Relaxed surfaces of BeAl5Rh6 (P4/mmm)

Miller indices refer to the conventional cell with roughly a = 4.2 Å, c = 8.8 Å. A slab's termination, or an adsorbate's site, needn't be the most stable one. Unless it was free, the lattice is the bulk crystal's, which may come from another functional.

A (100) slab (15 Al, 3 Be and 18 Rh atoms), relaxed in r2SCAN with the first 12 atoms held:
36
Lattice="4.1673 0 0 0 8.8318 0 0 0 24.7583" pbc="T T F"
Be 0 0 11.337
Rh 2.084 1.433 11.337
Al 0 2.885 11.337
Rh 2.084 4.416 11.337
Al 0 5.946 11.337
Rh 2.084 7.399 11.337
Al 2.084 0 13.421
Rh 0 1.433 13.421
Al 2.084 2.917 13.421
Rh 0 4.416 13.421
Al 2.084 5.915 13.421
Rh 0 7.399 13.421
Al 0 2.875 7.123
Al 0 5.957 7.123
Rh 2.084 1.414 7.242
Rh 2.084 4.416 7.198
Rh 2.084 7.418 7.242
Be 0 0 7.387
Al 2.084 2.927 9.206
Al 2.084 5.905 9.206
Al 2.084 0 9.255
Rh 0 1.436 9.296
Rh 0 4.416 9.271
Rh 0 7.395 9.296
Be 0 0 15.54
Rh 2.084 1.43 15.477
Al 0 2.9 15.516
Rh 2.084 4.416 15.477
Al 0 5.932 15.516
Rh 2.084 7.401 15.477
Rh 0 1.438 17.488
Rh 0 4.416 17.518
Rh 0 7.393 17.488
Al 2.084 0 17.632
Al 2.084 2.923 17.658
Al 2.084 5.909 17.658

A (113) slab (25 Al, 5 Be and 30 Rh atoms), relaxed in r2SCAN:
60
Lattice="5.8935 0 0 2.9467 12.496 0 0 0 22.7536" pbc="T T F"
Al 5.893 2.041 7.094
Al 2.947 2.081 7.094
Al 2.947 6.288 7.204
Al 5.893 6.271 7.166
Al 2.947 10.398 7.193
Rh 1.467 4.17 7.26
Rh 4.426 4.17 7.26
Rh 4.419 8.358 7.334
Rh 7.368 8.358 7.334
Rh 4.448 12.446 7.259
Rh 7.339 12.446 7.259
Be 5.893 10.378 7.448
Al 2.947 12.472 9.247
Rh 1.474 2.069 9.282
Rh 4.419 2.069 9.282
Al 2.947 4.186 9.261
Al 5.893 4.208 9.287
Rh 4.42 6.286 9.343
Rh 7.367 6.286 9.343
Be 2.947 8.32 9.259
Al 5.893 8.325 9.314
Rh 4.408 10.374 9.329
Rh 7.379 10.374 9.329
Al 5.893 12.446 9.266
Al 2.947 2.119 11.367
Al 5.893 2.098 11.359
Rh 1.473 4.189 11.371
Rh 4.42 4.189 11.371
Al 2.947 6.242 11.377
Be 5.893 6.242 11.377
Rh 4.42 8.295 11.383
Rh 7.367 8.295 11.383
Al 2.947 10.365 11.387
Al 5.893 10.386 11.394
Rh 4.42 12.49 11.377
Rh 7.367 12.49 11.377
Rh 1.485 2.11 13.424
Rh 4.408 2.11 13.424
Al 5.893 4.159 13.439
Rh 1.474 6.199 13.411
Rh 4.42 6.199 13.411
Al 2.947 0.012 13.507
Al 5.893 0.038 13.487
Be 2.947 4.164 13.495
Al 2.947 8.298 13.493
Al 5.893 8.276 13.466
Rh 4.419 10.415 13.472
Rh 7.368 10.415 13.472
Be 5.893 2.106 15.305
Rh 1.475 4.126 15.419
Rh 4.419 4.126 15.419
Rh 1.445 0.038 15.494
Rh 4.448 0.038 15.494
Al 2.947 6.197 15.549
Rh 4.426 8.314 15.494
Rh 7.361 8.314 15.494
Al 2.947 2.086 15.561
Al 5.893 6.213 15.587
Al 2.947 10.403 15.66
Al 5.893 10.443 15.66

A (112) slab (25 Al, 5 Be and 30 Rh atoms), relaxed in r2SCAN with the first 24 atoms held:
60
Lattice="5.8935 0 0 0 10.6176 0 0 0 26.1653" pbc="T T F"
Al 0 8.137 10.81
Al 2.947 8.111 10.792
Rh 1.473 6.085 11.212
Rh 4.42 6.085 11.212
Be 0 4.075 11.642
Al 2.947 4.075 11.642
Rh 1.473 2.065 12.072
Rh 4.42 2.065 12.072
Al 0 0.013 12.474
Al 2.947 0.039 12.492
Rh 1.473 8.566 12.868
Rh 4.42 8.566 12.868
Al 0 6.475 13.244
Al 2.947 6.502 13.261
Rh 1.473 4.449 13.663
Rh 4.42 4.449 13.663
Al 0 2.439 14.093
Be 2.947 2.439 14.093
Rh 1.473 0.43 14.523
Rh 4.42 0.43 14.523
Al 0 9.021 14.943
Al 2.947 8.995 14.925
Rh 1.473 6.93 15.319
Rh 4.42 6.93 15.319
Rh 1.544 5.268 7.36
Rh 4.35 5.268 7.36
Al 2.947 3.249 7.613
Al 0 3.305 7.564
Rh 1.459 1.242 8.041
Rh 4.434 1.242 8.041
Al 0 9.751 8.301
Al 2.947 9.796 8.279
Rh 1.504 7.77 8.79
Rh 4.39 7.77 8.79
Be 2.947 5.728 9.206
Al 0 5.763 9.174
Rh 1.462 3.716 9.681
Rh 4.431 3.716 9.681
Al 2.947 1.646 10.001
Al 0 1.668 10.024
Rh 1.476 10.201 10.443
Rh 4.418 10.201 10.443
Al 2.947 4.837 15.713
Al 0 4.862 15.731
Rh 1.477 2.806 16.066
Rh 4.416 2.806 16.066
Al 2.947 0.802 16.514
Be 0 0.837 16.561
Rh 1.476 9.314 17.023
Rh 4.417 9.314 17.023
Al 0 7.271 17.475
Al 2.947 7.296 17.487
Rh 1.479 5.256 17.704
Rh 4.415 5.256 17.704
Al 0 3.259 18.191
Al 2.947 3.273 18.245
Rh 1.473 1.236 18.44
Rh 4.42 1.236 18.44
Be 2.947 10.132 18.654
Al 0 10.005 18.881

A (001) slab (20 Al, 4 Be and 24 Rh atoms), relaxed in r2SCAN:
48
Lattice="5.8935 0 0 0 5.8935 0 0 0 32.0036" pbc="T T F"
Al 2.947 0 7.295
Be 0 0 7.599
Rh 1.459 1.471 8.6
Rh 4.435 1.471 8.6
Rh 1.459 4.423 8.6
Rh 4.435 4.423 8.6
Al 2.947 0 10.031
Al 0 2.947 10.029
Al 2.947 2.947 10.02
Al 0 0 10.052
Rh 1.475 1.475 11.594
Rh 4.418 1.475 11.594
Rh 1.475 4.419 11.594
Rh 4.418 4.419 11.594
Al 0 0 13.103
Al 2.947 0 13.07
Al 0 2.947 13.068
Al 2.947 2.947 13.105
Rh 1.473 1.474 14.573
Rh 4.42 1.474 14.573
Rh 1.473 4.419 14.573
Rh 4.42 4.419 14.573
Be 0 0 15.999
Al 2.947 0 16
Al 0 2.947 16.004
Be 2.947 2.947 16.004
Rh 1.474 1.472 17.431
Rh 4.42 1.472 17.431
Rh 1.474 4.421 17.431
Rh 4.42 4.421 17.431
Al 0 0 18.899
Al 2.947 0 18.936
Al 0 2.947 18.934
Al 2.947 2.947 18.901
Rh 1.471 1.472 20.409
Rh 4.422 1.472 20.409
Rh 1.471 4.421 20.409
Rh 4.422 4.421 20.409
Al 0 0 21.984
Al 2.947 0 21.975
Al 0 2.947 21.972
Al 2.947 2.947 21.951
Rh 1.488 1.476 23.404
Rh 4.406 1.476 23.404
Rh 1.488 4.417 23.404
Rh 4.406 4.417 23.404
Be 2.947 2.947 24.405
Al 0 2.947 24.709

A (112) slab (50 Al, 10 Be and 60 Rh atoms), relaxed in r2SCAN:
120
Lattice="5.8935 0 0 0 21.2352 0 0 0 26.5956" pbc="T T F"
Al 0 19.373 7.276
Be 2.947 19.245 7.501
Rh 1.474 17.523 7.726
Rh 4.42 17.523 7.726
Rh 1.408 6.937 7.808
Rh 4.485 6.937 7.808
Al 2.947 15.474 7.935
Al 2.947 4.983 8.005
Al 0 15.484 7.98
Al 0 4.936 8.057
Rh 1.485 2.939 8.472
Rh 4.408 2.939 8.472
Rh 1.481 13.467 8.456
Rh 4.413 13.467 8.456
Al 0 0.909 8.686
Al 2.947 0.876 8.675
Al 0 11.407 8.687
Al 2.947 11.372 8.704
Rh 1.477 20.085 9.123
Rh 4.417 20.085 9.123
Rh 1.442 9.392 9.212
Rh 4.451 9.392 9.212
Al 2.947 7.398 9.645
Be 0 17.933 9.606
Be 0 7.366 9.666
Al 2.947 17.971 9.653
Rh 1.481 5.378 10.139
Rh 4.413 5.378 10.139
Rh 1.477 15.956 10.093
Rh 4.417 15.956 10.093
Al 0 3.307 10.441
Al 0 13.891 10.415
Al 2.947 13.915 10.437
Al 2.947 3.33 10.461
Rh 1.471 1.22 10.849
Rh 4.423 1.22 10.849
Rh 1.471 11.83 10.851
Rh 4.423 11.83 10.851
Al 0 9.75 11.204
Al 2.947 9.776 11.193
Al 0 20.383 11.2
Al 2.947 20.41 11.22
Rh 1.469 18.363 11.639
Rh 4.424 18.363 11.639
Rh 1.475 7.731 11.692
Rh 4.418 7.731 11.692
Al 0 5.722 12.113
Be 2.947 5.724 12.098
Al 0 16.331 12.069
Be 2.947 16.32 12.05
Rh 1.473 3.7 12.509
Rh 4.421 3.7 12.509
Rh 1.471 14.313 12.48
Rh 4.423 14.313 12.48
Al 2.947 1.647 12.891
Al 0 1.672 12.915
Al 0 12.275 12.893
Al 2.947 12.25 12.874
Rh 1.473 10.202 13.298
Rh 4.42 10.202 13.298
Rh 1.473 20.819 13.298
Rh 4.42 20.819 13.298
Al 2.947 8.129 13.703
Al 0 8.153 13.721
Al 2.947 18.731 13.681
Al 0 18.757 13.704
Rh 1.476 6.09 14.115
Rh 4.417 6.09 14.115
Rh 1.474 16.703 14.087
Rh 4.419 16.703 14.087
Be 0 4.083 14.546
Al 2.947 4.072 14.527
Be 0 14.68 14.497
Al 2.947 14.681 14.483
Rh 1.472 12.673 14.903
Rh 4.422 12.673 14.903
Rh 1.477 2.04 14.956
Rh 4.416 2.04 14.956
Al 2.947 0.02 15.395
Al 0 10.627 15.402
Al 2.947 10.653 15.392
Al 0 21.228 15.376
Rh 1.476 8.573 15.744
Rh 4.418 8.573 15.744
Rh 1.476 19.183 15.747
Rh 4.418 19.183 15.747
Al 0 17.073 16.134
Al 0 6.489 16.158
Al 2.947 6.512 16.18
Al 2.947 17.096 16.155
Rh 1.47 4.447 16.503
Rh 4.423 4.447 16.503
Rh 1.466 15.026 16.457
Rh 4.427 15.026 16.457
Al 0 2.432 16.943
Be 2.947 13.037 16.929
Be 2.947 2.47 16.99
Al 0 13.005 16.951
Rh 1.504 11.012 17.384
Rh 4.389 11.012 17.384
Rh 1.47 0.319 17.472
Rh 4.423 0.319 17.472
Al 0 9.031 17.892
Al 2.947 8.996 17.909
Al 0 19.527 17.92
Al 2.947 19.495 17.91
Rh 1.466 6.936 18.139
Rh 4.427 6.936 18.139
Rh 1.461 17.465 18.124
Rh 4.432 17.465 18.124
Al 2.947 15.467 18.538
Al 2.947 4.919 18.615
Al 0 15.42 18.59
Al 0 4.929 18.66
Rh 1.539 13.467 18.787
Rh 4.355 13.467 18.787
Rh 1.473 2.88 18.87
Rh 4.42 2.88 18.87
Be 0 1.159 19.095
Al 2.947 1.031 19.319
